Relaxed structures: I41/amd NbBO4(100) on P-1 Nb2Se9(010)

2 cells of NbBO4(100) on 1 of Nb2Se9(010), with [011] along [100]; the film is strained by +3.9% and −2.1% in the plane and −1.0% along its normal. The learned potential PET-MAD placed the film on the substrate, for up to three pairs of terminations. DFT then relaxed up to 6 Å on each side of the interface, with the rest of the substrate held and the rest of the film rigid, and the same atoms of each slab alone.

The interface (24 B, 36 Nb, 96 O and 54 Se atoms), relaxed in r2SCAN+rVV10:
210
Lattice="8.2038 0 0 0.6349 8.4455 0 0 0 57.6" pbc="T T F"
Se 5.919 2.755 7.291
Se 3.917 5.504 8.086
Se 7.97 2.734 8.396
Nb 6.361 4.61 8.938
Se 6.463 7.165 9.197
Se 2.561 4.487 9.735
Se 8.48 5.777 9.802
Se 2.05 7.987 9.797
Se 3.445 0.721 9.886
Nb 4.154 6.569 10.514
Se 5.459 4.1 11.094
Se 1.066 2.545 11.981
Se 6.905 1.44 12.075
Nb 2.346 0.197 12.18
Se 3.545 2.414 12.942
Se 5.186 7.364 12.871
Se 3.222 6.121 12.95
Se 8.697 8.066 13.065
Se 7.018 4.42 14.2
Nb 8.126 2.039 14.341
Se 2.498 1.209 14.697
Se 0.849 4.329 15.312
Se 6.041 1.082 15.657
Se 4.393 4.202 16.272
Nb 6.968 3.372 16.628
Se 8.076 0.99 16.769
Se 7.032 5.791 17.904
Se 3.346 2.997 18.027
Se 4.303 7.735 18.019
Se 2.339 6.492 18.098
Nb 4.53 5.217 18.811
Se 8.226 3.973 18.865
Se 5.815 2.858 19
Se 1.404 1.2 20.238
Se 7.197 0.085 20.373
Nb 3.324 7.286 20.427
Se 5.515 6.011 21.139
Se 3.873 1.061 21.211
Se 3.551 4.769 21.219
Se 0.822 6.713 21.334
Se 7.346 3.068 22.468
Nb 0.251 0.686 22.61
Se 3.461 8.302 22.966
Se 1.178 2.976 23.581
Se 7.004 8.175 23.926
Se 4.721 2.849 24.541
Nb 7.296 2.019 24.897
Se 0.836 8.083 25.038
Se 7.36 4.438 26.173
Se 3.674 1.644 26.296
Se 4.631 6.382 26.288
Se 2.665 5.17 26.504
Se 0.36 2.607 27.115
Nb 4.877 3.838 27.077
Se 6.142 1.522 27.244
Nb 3.831 5.944 28.8
Se 8.486 7.749 28.76
Se 2.524 0.101 28.864
Se 5.456 7.92 29.314
Se 3.865 3.35 29.439
Se 5.881 4.489 29.439
Se 1.244 5.857 29.721
Se 0.447 2.393 30.963
Se 6.746 1.066 31.149
Nb 1.693 8.207 31.13
Se 3.729 6.409 31.435
O 2.084 0.756 32.564
O 0.978 7.092 32.622
O 4.808 2.729 32.667
O 6.507 5.309 32.656
O 2.614 3.437 33.494
O 0.521 4.582 33.533
O 4.268 0.24 33.569
B 7.23 4.567 33.645
B 2.814 0.225 33.73
Nb 5.887 1.439 33.73
O 7.15 3.066 33.72
B 4.107 3.43 33.675
Nb 5.419 6.54 33.726
O 7.04 7.717 33.666
O 8.012 0.77 33.823
Nb 0.941 2.405 33.754
Nb 2.208 5.598 33.783
B 8.485 7.732 33.763
O 4.204 4.904 33.875
O 3.291 7.232 33.977
O 2.234 1.097 34.798
O 0.893 6.926 34.847
O 4.657 2.69 34.88
O 6.663 5.258 34.869
O 6.239 1.044 35.708
O 0.683 2.788 35.694
O 2.427 5.202 35.709
O 5.122 6.944 35.711
O 0.183 0.349 36.779
B 6.915 0.312 36.801
O 3.913 0.718 36.815
Nb 1.893 1.352 36.806
Nb 5.044 2.408 36.819
O 2.993 3.03 36.846
O 6.744 3.437 36.801
B 8.203 3.482 36.823
B 3.134 4.506 36.828
O 4.592 4.55 36.802
O 8.338 4.96 36.85
Nb 6.299 5.581 36.812
Nb 1.24 6.639 36.817
O 7.426 7.273 36.831
O 2.955 7.648 36.775
B 4.426 7.679 36.799
O 6.281 1.034 37.921
O 0.636 2.734 37.921
O 2.497 5.257 37.921
O 5.056 6.957 37.921
O 2.18 1.036 38.78
O 4.738 2.733 38.779
O 6.599 5.259 38.78
O 0.954 6.956 38.779
B 2.817 0.3 39.89
O 4.275 0.328 39.891
O 8.031 0.734 39.89
Nb 5.979 1.354 39.891
Nb 0.938 2.414 39.891
O 7.092 3.034 39.89
O 2.642 3.442 39.891
B 4.1 3.47 39.889
B 7.237 4.523 39.89
O 0.491 4.551 39.891
O 4.246 4.957 39.89
Nb 2.195 5.577 39.891
Nb 5.357 6.636 39.891
O 3.307 7.257 39.89
O 7.061 7.665 39.891
B 8.52 7.692 39.889
O 2.179 1.034 41
O 4.738 2.734 41
O 6.598 5.257 41
O 0.954 6.957 41
O 6.282 1.036 41.858
O 0.636 2.733 41.858
O 2.497 5.259 41.858
O 5.055 6.956 41.858
O 0.173 0.328 42.969
B 6.919 0.3 42.969
O 3.929 0.734 42.969
Nb 1.877 1.354 42.969
Nb 5.04 2.414 42.969
O 2.99 3.034 42.968
O 6.744 3.442 42.969
B 8.202 3.47 42.967
B 3.135 4.523 42.969
O 4.592 4.551 42.969
O 8.348 4.957 42.969
Nb 6.297 5.577 42.969
Nb 1.255 6.636 42.969
O 7.409 7.257 42.968
O 2.959 7.665 42.969
B 4.418 7.692 42.967
O 6.281 1.034 44.078
O 0.636 2.734 44.078
O 2.497 5.257 44.078
O 5.056 6.957 44.078
O 2.18 1.036 44.936
O 4.738 2.733 44.936
O 6.599 5.259 44.936
O 0.954 6.956 44.936
B 2.817 0.303 46.044
O 4.274 0.333 46.039
O 8.03 0.724 46.045
Nb 5.985 1.347 46.044
Nb 0.933 2.42 46.044
O 7.093 3.044 46.045
O 2.644 3.436 46.038
B 4.102 3.465 46.044
B 7.236 4.526 46.044
O 0.489 4.555 46.039
O 4.245 4.947 46.045
Nb 2.201 5.57 46.044
Nb 5.352 6.642 46.044
O 3.309 7.267 46.045
O 7.063 7.659 46.038
B 8.521 7.688 46.044
O 2.154 1.057 47.158
O 4.765 2.71 47.158
O 6.573 5.28 47.158
O 0.981 6.933 47.158
O 6.285 0.982 47.987
O 0.632 2.784 47.987
O 2.5 5.204 47.987
O 5.051 7.006 47.987
Nb 1.804 1.437 49.095
Nb 5.113 2.328 49.094
Nb 6.224 5.66 49.095
Nb 1.329 6.551 49.094
O 0.186 0.295 49.258
B 6.91 0.31 49.259
O 3.856 0.749 49.287
O 3.062 3.019 49.289
O 6.731 3.473 49.257
B 8.211 3.455 49.257
B 3.125 4.533 49.259
O 4.605 4.518 49.258
O 8.276 4.972 49.287
O 7.482 7.242 49.289
O 2.946 7.695 49.257
B 4.427 7.678 49.257
O 6.199 1.119 50.195
O 0.719 2.65 50.195
O 2.414 5.341 50.195
O 5.138 6.873 50.195

The strained slab of I41/amd NbBO4(100) alone (24 B, 24 Nb and 96 O atoms), relaxed in r2SCAN+rVV10:
144
Lattice="8.2038 0 0 0.6349 8.4455 0 0 0 30.72" pbc="T T F"
O 2.259 1.045 6.61
O 4.995 2.567 6.611
O 6.679 5.268 6.611
O 1.211 6.79 6.611
B 2.98 0.23 7.546
O 4.459 0.209 7.525
O 8.121 0.675 7.5
O 7.338 2.937 7.5
O 2.795 3.405 7.525
B 4.275 3.383 7.546
O 0.675 4.431 7.525
B 7.399 4.453 7.546
O 4.337 4.898 7.501
O 3.553 7.16 7.5
O 7.215 7.627 7.525
B 8.694 7.605 7.546
Nb 6.079 1.354 7.694
Nb 1.175 2.259 7.694
Nb 2.295 5.577 7.694
Nb 5.595 6.482 7.694
O 2.362 0.897 8.804
O 4.892 2.717 8.804
O 6.781 5.12 8.804
O 1.108 6.94 8.804
O 6.42 0.985 9.629
O 0.834 2.629 9.629
O 2.636 5.208 9.629
O 5.253 6.851 9.629
B 7.085 0.226 10.749
O 4.099 0.646 10.744
Nb 2.054 1.269 10.748
Nb 5.2 2.345 10.748
O 3.155 2.967 10.744
B 8.372 3.388 10.749
B 3.301 4.449 10.75
O 8.519 4.869 10.744
Nb 6.473 5.492 10.748
Nb 1.416 6.568 10.748
O 7.574 7.19 10.744
B 4.588 7.611 10.749
O 0.341 0.259 10.75
O 6.913 3.355 10.75
O 4.76 4.481 10.75
O 3.129 7.578 10.75
O 6.449 0.957 11.853
O 0.805 2.657 11.853
O 2.665 5.18 11.853
O 5.224 6.88 11.853
O 2.348 0.959 12.711
O 4.906 2.656 12.711
O 6.767 5.181 12.711
O 1.122 6.879 12.711
B 2.986 0.223 13.822
O 4.443 0.251 13.822
O 8.199 0.657 13.822
Nb 6.148 1.277 13.823
Nb 1.106 2.336 13.822
O 7.26 2.957 13.822
O 2.81 3.365 13.823
B 4.269 3.392 13.821
B 7.405 4.446 13.822
O 0.659 4.473 13.822
O 4.415 4.879 13.822
Nb 2.363 5.499 13.823
Nb 5.525 6.559 13.822
O 3.476 7.18 13.822
O 7.229 7.588 13.823
B 8.688 7.615 13.821
O 2.348 0.957 14.931
O 4.907 2.657 14.931
O 6.767 5.18 14.931
O 1.122 6.88 14.931
O 6.45 0.959 15.79
O 0.804 2.656 15.789
O 2.666 5.181 15.79
O 5.224 6.879 15.789
B 7.088 0.223 16.9
O 0.342 0.251 16.901
O 4.097 0.657 16.9
Nb 2.046 1.277 16.901
Nb 5.208 2.336 16.9
O 3.158 2.957 16.9
O 6.912 3.365 16.901
B 8.371 3.392 16.899
B 3.303 4.446 16.9
O 4.761 4.473 16.901
O 8.517 4.879 16.9
Nb 6.465 5.499 16.901
Nb 1.423 6.559 16.9
O 7.578 7.18 16.9
O 3.127 7.588 16.901
B 4.586 7.615 16.899
O 6.449 0.957 18.009
O 0.805 2.657 18.009
O 2.665 5.18 18.009
O 5.224 6.88 18.009
O 2.348 0.959 18.868
O 4.906 2.656 18.868
O 6.767 5.181 18.868
O 1.122 6.879 18.868
B 2.985 0.226 19.976
O 4.442 0.255 19.971
O 8.198 0.646 19.976
Nb 6.154 1.27 19.976
Nb 1.101 2.342 19.975
O 7.262 2.967 19.976
O 2.812 3.359 19.97
B 4.271 3.388 19.976
B 7.404 4.449 19.976
O 0.658 4.478 19.971
O 4.414 4.869 19.976
Nb 2.369 5.493 19.976
Nb 5.521 6.565 19.975
O 3.477 7.19 19.976
O 7.231 7.582 19.97
B 8.69 7.61 19.976
O 2.322 0.979 21.09
O 4.934 2.633 21.09
O 6.742 5.202 21.09
O 1.149 6.856 21.09
O 6.453 0.904 21.918
O 0.8 2.706 21.919
O 2.669 5.127 21.918
O 5.22 6.929 21.919
Nb 1.973 1.359 23.026
Nb 5.281 2.251 23.026
Nb 6.392 5.582 23.026
Nb 1.497 6.474 23.026
O 0.354 0.218 23.19
B 7.078 0.233 23.19
O 4.025 0.672 23.219
O 3.231 2.942 23.221
O 6.899 3.395 23.189
B 8.38 3.378 23.189
O 4.774 4.441 23.19
B 3.294 4.455 23.19
O 8.444 4.894 23.219
O 7.65 7.165 23.221
O 3.115 7.618 23.189
B 4.595 7.601 23.189
O 6.367 1.041 24.127
O 0.888 2.573 24.127
O 2.583 5.264 24.127
O 5.307 6.795 24.127
